Relaxed structures from a DFT study of these cases:
- tricarbonyl(trimethylenemethane)ruthenium adsorbed on a full inhibitor layer of (dimethylamino)trimethylsilane (bound by SiMe3(NMe2) + H* → SiC3H9* + C2H7N; 2.7 per nm²) on amorphous MoO3 with 4.1 OH per nm² (a model of molybdenum's native oxide)
- the reaction O-H* + Ru(tmm)(CO)3 → O-Ru(CO)3(tmm·H)* (Ru(tmm)(CO)3 = tricarbonyl(trimethylenemethane)ruthenium) at a full inhibitor layer of (dimethylamino)trimethylsilane (bound by SiMe3(NMe2) + H* → SiC3H9* + C2H7N; 2.7 per nm²) on amorphous MoO3 with 4.1 OH per nm² (a model of molybdenum's native oxide)
- the reaction Ru(tmm)(CO)3 → Ru(tmm)(CO)2* + CO (Ru(tmm)(CO)3 = tricarbonyl(trimethylenemethane)ruthenium) at a full inhibitor layer of (dimethylamino)trimethylsilane (bound by SiMe3(NMe2) + H* → SiC3H9* + C2H7N; 2.7 per nm²) on amorphous MoO3 with 4.1 OH per nm² (a model of molybdenum's native oxide)
- tricarbonyl(trimethylenemethane)ruthenium adsorbed on a full inhibitor layer of (dimethylamino)trimethylsilane (bound by SiMe3(NMe2) + H* → SiC3H9* + C2H7N; 2.7 per nm²), less one molecule per cell, on amorphous MoO3 with 4.1 OH per nm² (a model of molybdenum's native oxide)
- the reaction O-H* + Ru(tmm)(CO)3 → O-Ru(CO)3(tmm·H)* (Ru(tmm)(CO)3 = tricarbonyl(trimethylenemethane)ruthenium) at a full inhibitor layer of (dimethylamino)trimethylsilane (bound by SiMe3(NMe2) + H* → SiC3H9* + C2H7N; 2.7 per nm²), less one molecule per cell, on amorphous MoO3 with 4.1 OH per nm² (a model of molybdenum's native oxide)
- the reaction Ru(tmm)(CO)3 → Ru(tmm)(CO)2* + CO (Ru(tmm)(CO)3 = tricarbonyl(trimethylenemethane)ruthenium) at a full inhibitor layer of (dimethylamino)trimethylsilane (bound by SiMe3(NMe2) + H* → SiC3H9* + C2H7N; 2.7 per nm²), less one molecule per cell, on amorphous MoO3 with 4.1 OH per nm² (a model of molybdenum's native oxide)

They can include metastable forms and reference structures, such as a clean host or a free molecule. Learned potentials proposed many of the starting structures, and made any amorphous part.

A slab (C9H30Mo24O75Si3), relaxed in r2SCAN+rVV10 with the first 43 atoms held:
141
Lattice="13 0 0 -6.5 11.2583 0 0 0 27.5" pbc="T T F"
O -2.151 4.494 6
O -0.95 9.185 7.229
O 8.567 1.091 7.396
Mo -2.117 4.834 7.626
O -1.539 6.527 7.747
O 6.435 5.624 7.984
O 9.152 5.327 8.115
O -0.499 4.087 8.322
O 10.257 3.019 8.43
O 5.813 8.746 8.506
O 2.169 2.164 8.592
O 3.189 4.625 8.637
Mo -1.074 8.255 8.609
O 0.763 7.199 8.722
Mo 8.963 1.84 8.828
O 2.924 8.847 8.979
O 7.749 3.328 9.081
Mo 7.602 5.463 9.164
O -2.623 8.65 9.317
O 4.824 2.537 9.488
Mo 2.947 3.269 9.6
O 0.022 9.267 9.84
O 9.829 0.616 9.915
O -0.38 1.605 9.937
O 7.693 7.056 9.885
Mo 1.635 8.255 9.87
Mo -0.291 3.282 9.985
O -5.095 9.765 10.029
O 7.378 1.193 10.089
Mo 6.277 8.704 10.109
O -2.503 11.09 10.23
Mo 6.331 2.698 10.397
O 1.331 3.843 10.587
O 6.424 4.612 10.554
O -1.199 6.78 10.633
O 5.244 7.024 10.683
O 5.21 9.742 10.907
Mo -3.538 9.984 10.949
O 9.081 5.018 10.977
O -1.529 3.874 11.064
O 2.178 7.141 11.236
O 3.85 4.557 11.278
O 2.118 9.838 11.312
O 3.031 2.055 11.467
Mo 9.007 0.258 11.619
O 9.05 2.456 11.713
Mo 4.915 5.752 11.887
O -2.695 8.607 11.987
O 5.967 2.431 12.051
Mo 9.664 4.041 12.284
Mo -1.499 7.244 12.254
O 7.23 8.268 12.335
O -4.085 10.895 12.356
O 10.324 0.222 12.638
O 0.165 7.732 12.781
O 7.525 0.502 12.864
O 0.823 2.018 13.016
O -2.151 5.783 12.956
Mo 2.724 1.688 13.142
O 6.094 5.06 13.081
O 3.928 6.674 13.075
Mo 1.977 7.089 13.209
O 11.111 3.133 13.473
O 4.547 0.763 13.631
O 8.612 4.423 13.617
O 3.268 3.081 13.907
O 1.508 5.633 13.909
Mo 6.277 1.178 14
Mo 7.122 8.384 14.066
Mo -0.529 2.305 14.258
O 2.237 8.271 14.421
O -1.848 8.117 14.48
O 5.746 9.372 14.5
O 6.587 2.853 14.623
O 6.971 6.739 14.761
O -4.404 9.04 14.823
O 2.091 0.739 14.926
Mo 6.718 4.772 14.924
H 2.868 9.637 14.886
O 11.953 0.799 14.966
H -2.31 10.807 14.995
O 3.331 10.474 15.183
O 6.555 0.25 15.375
O 0.1 3.303 15.486
H -0.711 4.765 15.845
O 5.304 4.881 15.795
O -2.544 10.435 15.868
Mo -2.65 8.346 15.976
O -1.387 5.439 16.088
O 7.992 4.711 16.188
O -3.533 6.853 16.242
Mo 4.847 10.402 16.202
O 10.2 3.126 16.275
Mo -4.441 11.048 16.447
H 1.282 9.761 16.617
O 6.81 10.609 16.61
Mo 9.955 4.765 16.651
H 1.724 8.064 16.859
O 4.675 8.889 16.902
O -1.334 8.267 17.207
H 6.578 7.571 17.269
C 1.41 8.978 17.365
O -3.949 9.309 17.428
O 10.856 0.252 17.549
O 2.336 0.91 17.661
H 8.048 0.88 17.937
H 2.221 9.275 18.034
H 8.574 2.549 18.174
H 7.495 6.376 18.187
C 7.028 7.361 18.237
O 9.935 4.845 18.34
Si -0.147 8.729 18.321
H -0.79 11.095 18.277
C 8.565 1.558 18.623
H -1.249 2.863 18.627
Si -4.737 8.64 18.777
Si 10.275 0.929 18.979
H 0.124 6.382 18.975
H 6.209 7.308 18.96
C -0.753 10.326 19.053
H 6.693 10.54 19.152
H -2.899 7.067 19.325
H 7.983 1.609 19.547
C 11.527 2.204 19.467
C 0.051 7.326 19.522
H -1.751 10.242 19.484
C -5.513 10.049 19.715
H -0.542 1.728 19.783
H -0.073 10.672 19.835
C -3.478 7.816 19.866
H 2.901 10.09 20
H -4.772 10.808 19.977
H 0.984 7.457 20.076
H -0.763 7.239 20.239
C 3.686 10.811 20.235
H 11.16 2.826 20.287
H -2.799 8.52 20.348
H 4.63 10.269 20.319
H 7.058 9.662 20.645
H -4.019 7.284 20.655
H 3.46 11.234 21.218

A slab (C9H30Mo24O75Si3), relaxed in r2SCAN+rVV10 with the first 43 atoms held:
141
Lattice="13 0 0 -6.5 11.2583 0 0 0 27.5" pbc="T T F"
O -2.151 4.494 6
O -0.95 9.185 7.229
O 8.567 1.091 7.396
Mo -2.117 4.834 7.626
O -1.539 6.527 7.747
O 6.435 5.624 7.984
O 9.152 5.327 8.115
O -0.499 4.087 8.322
O 10.257 3.019 8.43
O 5.813 8.746 8.506
O 2.169 2.164 8.592
O 3.189 4.625 8.637
Mo -1.074 8.255 8.609
O 0.763 7.199 8.722
Mo 8.963 1.84 8.828
O 2.924 8.847 8.979
O 7.749 3.328 9.081
Mo 7.602 5.463 9.164
O -2.623 8.65 9.317
O 4.824 2.537 9.488
Mo 2.947 3.269 9.6
O 0.022 9.267 9.84
O 9.829 0.616 9.915
O -0.38 1.605 9.937
O 7.693 7.056 9.885
Mo 1.635 8.255 9.87
Mo -0.291 3.282 9.985
O -5.095 9.765 10.029
O 7.378 1.193 10.089
Mo 6.277 8.704 10.109
O -2.503 11.09 10.23
Mo 6.331 2.698 10.397
O 1.331 3.843 10.587
O 6.424 4.612 10.554
O -1.199 6.78 10.633
O 5.244 7.024 10.683
O 5.21 9.742 10.907
Mo -3.538 9.984 10.949
O 9.081 5.018 10.977
O -1.529 3.874 11.064
O 2.178 7.141 11.236
O 3.85 4.557 11.278
O 2.118 9.838 11.312
O 3.049 2.053 11.459
Mo 9.016 0.255 11.622
O 9.059 2.455 11.715
Mo 4.914 5.754 11.888
O -2.702 8.602 11.991
O 5.971 2.429 12.051
Mo 9.666 4.041 12.284
Mo -1.498 7.245 12.254
O 7.172 8.291 12.37
O -4.082 10.899 12.353
O 10.323 0.207 12.655
O 0.162 7.749 12.775
O 7.534 0.502 12.859
O 0.856 2.048 13.008
O -2.142 5.78 12.958
Mo 2.755 1.697 13.137
O 6.089 5.055 13.082
O 3.936 6.692 13.073
Mo 2.01 7.202 13.209
O 11.119 3.132 13.468
O 4.558 0.751 13.634
O 8.614 4.421 13.62
O 3.305 3.093 13.891
Mo 6.291 1.168 14.004
O 1.557 5.845 14.1
Mo 7.08 8.39 14.104
Mo -0.499 2.334 14.243
O 2.304 8.523 14.249
O -1.86 8.104 14.495
O 6.596 2.842 14.627
O 5.702 9.355 14.592
O 6.961 6.729 14.775
O -4.439 9.046 14.835
O 2.123 0.754 14.92
Mo 6.712 4.767 14.925
H 2.893 9.813 14.888
O 12.02 0.817 14.95
H -2.293 10.774 14.967
O 3.337 10.606 15.307
O 6.577 0.226 15.367
O 0.118 3.348 15.465
H -0.727 4.771 15.831
O 5.294 4.86 15.792
O -2.527 10.411 15.845
Mo -2.65 8.329 15.998
O -1.405 5.439 16.086
O 7.978 4.701 16.198
O -3.56 6.848 16.243
O 10.188 3.122 16.269
Mo 4.883 10.506 16.275
Mo -4.398 11.064 16.439
H 1.45 7.305 16.479
H 1.564 9.063 16.64
O 6.849 10.646 16.628
Mo 9.94 4.757 16.651
O 4.662 9.043 17.065
C 1.485 8.127 17.196
O -1.345 8.189 17.229
H 6.565 7.642 17.265
O -3.929 9.322 17.43
O 10.98 0.451 17.57
O 2.409 0.924 17.646
H 8.067 0.781 17.741
H 2.396 8.006 17.787
H 8.512 2.434 18.176
H 7.463 6.429 18.177
C 7.008 7.419 18.234
O 9.933 4.836 18.342
Si -0.011 8.125 18.272
C 8.485 1.406 18.535
H -0.223 5.701 18.583
H -0.205 10.545 18.616
Si -4.737 8.677 18.78
Si 10.178 0.814 19.013
H 6.186 7.375 18.953
H 6.73 10.615 19.164
H -1.708 2.991 19.282
C -0.117 6.555 19.255
H -2.998 7.015 19.341
C -0.142 9.681 19.281
H 7.808 1.361 19.392
H 3.102 9.691 19.379
C -5.484 10.103 19.719
H 0.818 6.427 19.809
C 11.212 2.081 19.879
C -3.492 7.833 19.865
H -1.018 9.69 19.93
H 0.743 9.806 19.909
H -0.94 6.536 19.967
C 3.596 10.471 19.961
H -4.723 10.843 19.98
H -0.783 1.7 20.074
H 4.592 10.11 20.224
H -2.741 8.515 20.263
H -4.024 7.391 20.713
H 7.086 9.722 20.65
H 10.762 2.355 20.836
H 3.034 10.609 20.888

A slab (C16H36Mo24O78RuSi3), relaxed in r2SCAN+rVV10 with the first 43 atoms held:
158
Lattice="13 0 0 -6.5 11.2583 0 0 0 30" pbc="T T F"
O -2.151 4.494 6
O -0.95 9.185 7.229
O 8.567 1.091 7.396
Mo -2.117 4.834 7.626
O -1.539 6.527 7.747
O 6.435 5.624 7.984
O 9.152 5.327 8.115
O -0.499 4.087 8.322
O 10.257 3.019 8.43
O 5.813 8.746 8.506
O 2.169 2.164 8.592
O 3.189 4.625 8.637
Mo -1.074 8.255 8.609
O 0.763 7.199 8.722
Mo 8.963 1.84 8.828
O 2.924 8.847 8.979
O 7.749 3.328 9.081
Mo 7.602 5.463 9.164
O -2.623 8.65 9.317
O 4.824 2.537 9.488
Mo 2.947 3.269 9.6
O 0.022 9.267 9.84
O 9.829 0.616 9.915
O -0.38 1.605 9.937
O 7.693 7.056 9.885
Mo 1.635 8.255 9.87
Mo -0.291 3.282 9.985
O -5.095 9.765 10.029
O 7.378 1.193 10.089
Mo 6.277 8.704 10.109
O -2.503 11.09 10.23
Mo 6.331 2.698 10.397
O 1.331 3.843 10.587
O 6.424 4.612 10.554
O -1.199 6.78 10.633
O 5.244 7.024 10.683
O 5.21 9.742 10.908
Mo -3.538 9.984 10.949
O 9.081 5.018 10.977
O -1.529 3.874 11.064
O 2.178 7.141 11.236
O 3.85 4.557 11.278
O 2.118 9.838 11.312
O 3.035 2.058 11.436
Mo 9.015 0.255 11.629
O 9.072 2.452 11.708
Mo 4.903 5.761 11.893
O -2.708 8.593 12.005
O 5.989 2.453 12.056
Mo 9.674 4.04 12.28
Mo -1.498 7.244 12.257
O -4.097 10.9 12.342
O 7.207 8.299 12.366
O 10.31 0.198 12.679
O 0.16 7.814 12.733
O 7.532 0.504 12.865
O -2.122 5.756 12.943
O 0.84 1.999 13.018
Mo 2.753 1.681 13.109
O 6.078 5.064 13.092
O 3.913 6.689 13.075
Mo 1.992 7.255 13.194
O 4.554 0.798 13.537
O 11.106 3.078 13.481
O 8.614 4.404 13.618
O 3.263 3.083 13.892
Mo 6.256 1.161 13.987
O 1.488 5.911 14.078
Mo 7.142 8.375 14.104
O 2.316 8.575 14.23
Mo -0.51 2.281 14.257
O -1.775 7.984 14.547
O 6.558 2.84 14.644
O 5.758 9.315 14.619
O 7.052 6.702 14.768
O -4.408 9.084 14.832
O 2.183 0.69 14.883
Mo 6.734 4.76 14.918
O 12.058 0.777 15.011
H 3.022 9.768 15.009
O 6.5 0.228 15.365
O 0.114 3.312 15.473
O 3.49 10.494 15.507
H -0.766 4.726 15.739
O 5.333 4.896 15.818
O -2.48 10.223 15.899
O -1.421 5.413 16.004
Mo -2.47 8.284 16.085
O 2.545 4.568 16.197
O 7.996 4.679 16.2
H 1.607 7.037 16.238
O 10.199 3.118 16.319
O -3.512 6.865 16.304
Mo -4.17 10.918 16.32
Mo 5.095 10.407 16.388
O -5.968 10.575 16.611
Mo 9.938 4.765 16.656
H 1.814 8.705 16.785
C 2.71 3.746 16.956
C 1.681 7.675 17.12
H 8.549 1.486 17.214
O 4.905 8.929 17.163
H 5.761 2.272 17.327
O -1.144 8.057 17.323
H 6.709 7.301 17.407
O 2.703 0.853 17.537
O -3.891 9.186 17.508
H 1.551 11.075 17.464
H -1.203 11.224 17.649
O 11.204 0.33 17.74
H 2.586 7.385 17.664
C 8.409 0.712 17.973
H 0.093 5.028 17.955
Si 0.194 7.499 18.195
C 5.34 2.538 18.291
O 9.956 4.884 18.347
C 7.122 7.197 18.409
Ru 3.079 2.664 18.531
H 7.626 6.23 18.47
C 5.082 0.07 18.711
H 7.635 1.057 18.662
H 5.675 3.49 18.688
C -0.009 5.743 18.771
Si -4.683 8.56 18.839
Si 9.992 0.479 18.907
H -2.277 10.713 18.976
C 4.928 1.489 19.141
H 6.28 7.196 19.107
C 1.277 2.551 19.182
H 6.668 10.429 19.165
H -0.958 5.551 19.271
H 3.376 9.278 19.319
H -0.562 10.942 19.266
H 10.474 2.857 19.44
C 3.371 4.269 19.41
H 0.79 5.565 19.498
H -2.779 7.112 19.508
H 0.785 9.541 19.478
O 0.226 2.46 19.601
C 0.386 8.557 19.718
C -5.505 9.991 19.724
O 3.555 5.264 19.942
C 3.555 10.172 19.918
H -4.778 10.785 19.918
C 10.284 1.943 20.004
C -3.383 7.88 19.993
C 4.17 1.765 20.303
H -0.54 8.67 20.282
H 1.116 8.067 20.369
H -2.725 8.667 20.367
H 4.534 10.07 20.39
H 9.371 2.105 20.586
H 11.102 1.785 20.706
H 7.113 9.652 20.692
H 2.805 10.205 20.712
H 3.74 0.923 20.832
H 4.404 2.621 20.925
H -3.869 7.413 20.855

A slab (C16H36Mo24O78RuSi3), relaxed in r2SCAN+rVV10 with the first 43 atoms held:
158
Lattice="13 0 0 -6.5 11.2583 0 0 0 30" pbc="T T F"
O -2.151 4.494 6
O -0.95 9.185 7.229
O 8.567 1.091 7.396
Mo -2.117 4.834 7.626
O -1.539 6.527 7.747
O 6.435 5.624 7.984
O 9.152 5.327 8.115
O -0.499 4.087 8.322
O 10.257 3.019 8.43
O 5.813 8.746 8.506
O 2.169 2.164 8.592
O 3.189 4.625 8.637
Mo -1.074 8.255 8.609
O 0.763 7.199 8.722
Mo 8.963 1.84 8.828
O 2.924 8.847 8.979
O 7.749 3.328 9.081
Mo 7.602 5.463 9.164
O -2.623 8.65 9.317
O 4.824 2.537 9.488
Mo 2.947 3.269 9.6
O 0.022 9.267 9.84
O 9.829 0.616 9.915
O -0.38 1.605 9.937
O 7.693 7.056 9.885
Mo 1.635 8.255 9.87
Mo -0.291 3.282 9.985
O -5.095 9.765 10.029
O 7.378 1.193 10.089
Mo 6.277 8.704 10.109
O -2.503 11.09 10.23
Mo 6.331 2.698 10.397
O 1.331 3.843 10.587
O 6.424 4.612 10.554
O -1.199 6.78 10.633
O 5.244 7.024 10.683
O 5.21 9.742 10.908
Mo -3.538 9.984 10.949
O 9.081 5.018 10.977
O -1.529 3.874 11.064
O 2.178 7.141 11.236
O 3.85 4.557 11.278
O 2.118 9.838 11.312
O 3.035 2.057 11.435
Mo 9.015 0.254 11.63
O 9.073 2.453 11.708
Mo 4.902 5.761 11.894
O -2.709 8.593 12.005
O 5.989 2.453 12.056
Mo 9.675 4.04 12.28
Mo -1.498 7.244 12.256
O -4.097 10.9 12.342
O 7.208 8.301 12.367
O 10.31 0.198 12.679
O 0.159 7.817 12.732
O 7.532 0.504 12.866
O -2.121 5.756 12.943
O 0.84 2.001 13.018
Mo 2.754 1.681 13.109
O 6.078 5.065 13.091
O 3.912 6.688 13.076
Mo 1.991 7.255 13.194
O 4.554 0.797 13.537
O 11.107 3.08 13.481
O 8.613 4.404 13.617
O 3.266 3.083 13.89
Mo 6.256 1.161 13.987
O 1.484 5.911 14.075
Mo 7.144 8.375 14.105
O 2.315 8.574 14.232
Mo -0.509 2.283 14.258
O -1.776 7.985 14.547
O 6.559 2.84 14.644
O 5.761 9.315 14.62
O 7.056 6.702 14.766
O -4.405 9.083 14.834
O 2.182 0.69 14.881
Mo 6.738 4.76 14.917
O 12.058 0.778 15.01
H 3.023 9.768 15.008
O 6.5 0.228 15.365
O 0.117 3.312 15.475
O 3.491 10.494 15.505
H -0.762 4.726 15.744
O 5.337 4.898 15.818
O -2.48 10.226 15.901
O -1.417 5.413 16.011
Mo -2.471 8.286 16.085
O 2.558 4.574 16.182
O 7.999 4.68 16.199
H 1.602 7.032 16.242
O 10.201 3.119 16.317
O -3.51 6.865 16.307
Mo -4.17 10.92 16.319
Mo 5.095 10.409 16.388
O -5.969 10.578 16.612
Mo 9.94 4.765 16.658
H 1.816 8.701 16.781
C 2.715 3.753 16.942
C 1.68 7.672 17.12
H 8.55 1.479 17.211
O 4.905 8.931 17.163
H 5.758 2.283 17.349
O -1.144 8.063 17.322
H 6.704 7.306 17.407
O 2.703 0.857 17.534
O -3.892 9.188 17.508
H 1.54 11.073 17.471
O 11.199 0.332 17.74
H 2.584 7.381 17.665
H -1.206 11.234 17.675
C 8.404 0.71 17.974
H 0.092 5.037 17.968
Si 0.192 7.507 18.197
C 5.327 2.551 18.308
O 9.955 4.879 18.35
C 7.121 7.199 18.407
Ru 3.064 2.673 18.522
H 7.625 6.233 18.463
C 5.07 0.084 18.734
H 7.633 1.065 18.661
H 5.655 3.506 18.705
C -0.016 5.755 18.781
Si -4.684 8.562 18.838
Si 9.987 0.472 18.909
H -2.29 10.726 18.995
C 1.247 2.555 19.128
H 6.281 7.195 19.109
C 4.909 1.504 19.158
H 6.667 10.43 19.166
H -0.971 5.565 19.272
H 3.366 9.269 19.309
H -0.578 10.962 19.298
C 3.338 4.28 19.404
O 0.178 2.453 19.499
H 10.444 2.852 19.461
H 0.774 5.578 19.517
H -2.782 7.111 19.503
H 0.782 9.557 19.465
C 0.384 8.574 19.713
C -5.506 9.992 19.725
O 3.515 5.276 19.938
C 3.554 10.16 19.91
H -4.778 10.786 19.918
C 10.274 1.929 20.017
C -3.385 7.878 19.991
C 4.138 1.783 20.31
H -0.542 8.69 20.277
H 1.116 8.09 20.367
H -2.726 8.663 20.368
H 4.538 10.052 20.372
H 9.366 2.07 20.612
H 11.102 1.775 20.707
H 7.112 9.653 20.692
H 2.813 10.191 20.712
H 3.704 0.942 20.839
H 4.364 2.642 20.931
H -3.872 7.409 20.851

A slab (C16H36Mo24O78RuSi3), relaxed in r2SCAN+rVV10 with the first 43 atoms held:
158
Lattice="13 0 0 -6.5 11.2583 0 0 0 30" pbc="T T F"
O -2.151 4.494 6
O -0.95 9.185 7.229
O 8.567 1.091 7.396
Mo -2.117 4.834 7.626
O -1.539 6.527 7.747
O 6.435 5.624 7.984
O 9.152 5.327 8.115
O -0.499 4.087 8.322
O 10.257 3.019 8.43
O 5.813 8.746 8.506
O 2.169 2.164 8.592
O 3.189 4.625 8.637
Mo -1.074 8.255 8.609
O 0.763 7.199 8.722
Mo 8.963 1.84 8.828
O 2.924 8.847 8.979
O 7.749 3.328 9.081
Mo 7.602 5.463 9.164
O -2.623 8.65 9.317
O 4.824 2.537 9.488
Mo 2.947 3.269 9.6
O 0.022 9.267 9.84
O 9.829 0.616 9.915
O -0.38 1.605 9.937
O 7.693 7.056 9.885
Mo 1.635 8.255 9.87
Mo -0.291 3.282 9.985
O -5.095 9.765 10.029
O 7.378 1.193 10.089
Mo 6.277 8.704 10.109
O -2.503 11.09 10.23
Mo 6.331 2.698 10.397
O 1.331 3.843 10.587
O 6.424 4.612 10.554
O -1.199 6.78 10.633
O 5.244 7.024 10.683
O 5.21 9.742 10.908
Mo -3.538 9.984 10.949
O 9.081 5.018 10.977
O -1.529 3.874 11.064
O 2.178 7.141 11.236
O 3.85 4.557 11.278
O 2.118 9.838 11.312
O 3.048 2.058 11.464
Mo 9.019 0.254 11.624
O 9.058 2.453 11.705
Mo 4.909 5.758 11.889
O -2.7 8.599 11.99
O 5.968 2.43 12.05
Mo 9.666 4.038 12.279
Mo -1.502 7.236 12.257
O 7.207 8.321 12.372
O -4.082 10.897 12.352
O 10.325 0.205 12.659
O 0.157 7.742 12.779
O 7.54 0.508 12.862
O 0.848 2.021 13.013
O -2.133 5.759 12.953
Mo 2.756 1.688 13.139
O 6.102 5.078 13.067
O 3.931 6.693 13.078
Mo 2.006 7.199 13.216
O 11.101 3.088 13.46
O 4.561 0.754 13.624
O 8.616 4.414 13.616
O 3.285 3.084 13.912
Mo 6.291 1.181 13.999
O 1.558 5.838 14.104
Mo 7.103 8.402 14.105
Mo -0.52 2.291 14.234
O 2.291 8.518 14.264
O -1.882 8.055 14.496
O 6.579 2.864 14.606
O 5.703 9.333 14.583
O 7.021 6.734 14.751
O 2.133 0.706 14.894
Mo 6.726 4.774 14.915
O -4.442 9.09 14.888
H 2.88 9.821 14.935
O 12.015 0.78 14.964
H -2.236 10.71 14.973
O 6.577 0.249 15.367
O 3.334 10.604 15.356
O 0.083 3.317 15.457
O 5.297 4.931 15.757
H -0.744 4.708 15.917
O -2.475 10.367 15.854
Mo -2.628 8.281 16.025
O 7.973 4.698 16.198
O -1.404 5.375 16.22
O 10.15 3.079 16.292
O -3.547 6.809 16.283
Mo 4.895 10.471 16.304
Mo -4.382 10.98 16.385
H 1.406 7.132 16.569
O 6.863 10.615 16.638
Mo 9.916 4.703 16.718
H 1.715 8.868 16.716
H 1.71 3.788 16.859
H 3.288 4.721 17.048
O 4.671 8.981 17.036
H 6.602 7.637 17.243
O -1.301 8.123 17.22
C 1.518 7.955 17.28
O -3.889 9.283 17.446
O 6.093 2.605 17.487
C 2.519 4.111 17.503
O 2.506 0.87 17.591
O 11.034 0.37 17.655
H 8.152 0.703 17.721
C 5.045 2.442 17.935
H 2.395 7.733 17.893
H 7.45 6.418 18.197
C 7.013 7.416 18.227
H 8.605 2.289 18.335
Si -0.004 8.114 18.315
O 9.859 4.736 18.411
H -0.188 10.559 18.416
C 8.534 1.233 18.596
Ru 3.344 2.403 18.739
Si -4.729 8.662 18.792
H 0.559 2.915 18.864
C 2.309 4.187 18.906
H -0.431 5.754 18.864
H 6.171 7.39 18.924
Si 10.186 0.588 19.108
H 6.727 10.6 19.143
C -0.18 9.759 19.16
H 4.306 4.978 19.258
H 3.049 9.457 19.301
H 7.801 1.134 19.399
C -0.184 6.65 19.439
H -3.003 6.998 19.391
C 1.394 3.249 19.471
H 11.203 2.766 19.636
C 3.522 4.354 19.672
H -1.111 9.821 19.725
C -5.476 10.107 19.701
H 0.78 6.466 19.923
C -3.506 7.82 19.901
H 0.643 9.947 19.853
C 3.594 10.173 19.918
H -4.721 10.859 19.939
C 11.135 1.799 20.138
H 4.586 9.761 20.111
C 3.855 1.384 20.246
H -0.936 6.783 20.214
H -2.762 8.504 20.311
H 12.142 1.445 20.367
C 7.047 4.354 20.354
H 1.252 3.227 20.544
H 7.108 9.747 20.647
H -4.055 7.383 20.741
H 3.458 4.339 20.754
O 7.299 3.385 20.871
H 3.074 10.258 20.876
H 10.611 1.958 21.084
O 4.205 0.859 21.211

A slab (C15H36Mo24O77RuSi3), relaxed in r2SCAN+rVV10 with the first 43 atoms held:
156
Lattice="13 0 0 -6.5 11.2583 0 0 0 30" pbc="T T F"
O -2.151 4.494 6
O -0.95 9.185 7.229
O 8.567 1.091 7.396
Mo -2.117 4.834 7.626
O -1.539 6.527 7.747
O 6.435 5.624 7.984
O 9.152 5.327 8.115
O -0.499 4.087 8.322
O 10.257 3.019 8.43
O 5.813 8.746 8.506
O 2.169 2.164 8.592
O 3.189 4.625 8.637
Mo -1.074 8.255 8.609
O 0.763 7.199 8.722
Mo 8.963 1.84 8.828
O 2.924 8.847 8.979
O 7.749 3.328 9.081
Mo 7.602 5.463 9.164
O -2.623 8.65 9.317
O 4.824 2.537 9.488
Mo 2.947 3.269 9.6
O 0.022 9.267 9.84
O 9.829 0.616 9.915
O -0.38 1.605 9.937
O 7.693 7.056 9.885
Mo 1.635 8.255 9.87
Mo -0.291 3.282 9.985
O -5.095 9.765 10.029
O 7.378 1.193 10.089
Mo 6.277 8.704 10.109
O -2.503 11.09 10.23
Mo 6.331 2.698 10.397
O 1.331 3.843 10.587
O 6.424 4.612 10.554
O -1.199 6.78 10.633
O 5.244 7.024 10.683
O 5.21 9.742 10.908
Mo -3.538 9.984 10.949
O 9.081 5.018 10.977
O -1.529 3.874 11.064
O 2.178 7.141 11.236
O 3.85 4.557 11.278
O 2.118 9.838 11.312
O 3.047 2.058 11.463
Mo 9.018 0.254 11.624
O 9.057 2.453 11.704
Mo 4.91 5.757 11.889
O -2.702 8.598 11.989
O 5.968 2.432 12.051
Mo 9.667 4.038 12.278
Mo -1.502 7.236 12.257
O 7.199 8.325 12.378
O -4.081 10.897 12.353
O 10.322 0.204 12.661
O 0.156 7.741 12.779
O 7.537 0.509 12.86
O 0.844 2.013 13.008
O -2.133 5.758 12.952
Mo 2.753 1.688 13.138
O 6.101 5.078 13.072
O 3.931 6.693 13.077
Mo 2.007 7.201 13.215
O 11.1 3.084 13.459
O 4.56 0.759 13.626
O 8.619 4.415 13.616
O 3.275 3.087 13.911
Mo 6.29 1.183 14
O 1.561 5.844 14.109
Mo 7.097 8.405 14.112
Mo -0.522 2.284 14.232
O 2.295 8.526 14.254
O -1.881 8.062 14.496
O 6.582 2.864 14.609
O 5.698 9.333 14.596
O 7.021 6.736 14.757
O 2.128 0.708 14.892
Mo 6.733 4.776 14.917
O -4.446 9.096 14.89
H 2.887 9.816 14.932
O 12.009 0.777 14.97
H -2.236 10.717 14.977
O 6.578 0.249 15.366
O 0.085 3.314 15.449
O 3.332 10.594 15.372
O 5.308 4.929 15.767
H -0.74 4.72 15.877
O -2.477 10.373 15.858
Mo -2.623 8.288 16.026
O 7.983 4.699 16.198
O -1.404 5.388 16.168
O 10.159 3.081 16.3
O -3.548 6.821 16.284
Mo 4.892 10.477 16.32
Mo -4.387 10.983 16.385
H 1.411 7.079 16.583
O 6.858 10.626 16.646
Mo 9.929 4.712 16.705
H 1.71 8.823 16.652
H 1.753 3.799 16.769
H 3.335 4.717 16.987
O 4.69 8.988 17.063
O -1.295 8.129 17.222
H 6.617 7.581 17.3
C 1.526 7.933 17.256
C 2.546 4.125 17.43
O -3.892 9.287 17.447
O 6.089 2.569 17.519
O 2.5 0.88 17.585
O 11.019 0.381 17.664
H 8.163 0.889 17.858
H 2.411 7.745 17.868
C 5.035 2.432 17.959
H 7.496 6.395 18.268
C 7.046 7.389 18.283
Si 0.017 8.133 18.301
H -0.065 10.585 18.342
O 9.903 4.768 18.397
H 8.705 2.419 18.542
C 8.6 1.353 18.744
Ru 3.311 2.43 18.721
H 0.532 2.981 18.747
C 2.296 4.229 18.824
Si -4.706 8.666 18.807
H -0.454 5.797 18.927
H 6.214 7.374 18.993
C -0.128 9.803 19.103
H 6.714 10.571 19.141
Si 10.241 0.61 19.155
H 4.294 4.997 19.226
H 3.032 9.497 19.297
C 1.352 3.314 19.375
H -2.949 7.037 19.408
C -0.161 6.701 19.467
H 7.893 1.236 19.569
C 3.486 4.393 19.625
H -1.082 9.918 19.619
H 11.337 2.74 19.711
C -5.477 10.106 19.703
H 0.668 9.971 19.831
H 0.815 6.504 19.919
C -3.453 7.862 19.911
C 3.603 10.18 19.927
H -4.737 10.879 19.925
H 4.583 9.732 20.101
C 11.288 1.751 20.17
H -0.697 1.374 20.309
C 3.758 1.435 20.265
H -0.88 6.874 20.266
H -2.71 8.565 20.289
H 1.175 3.311 20.443
H 3.388 4.394 20.704
H 7.12 9.752 20.656
H -3.976 7.437 20.772
H 3.094 10.256 20.892
H 10.836 1.871 21.159
O 4.07 0.928 21.251
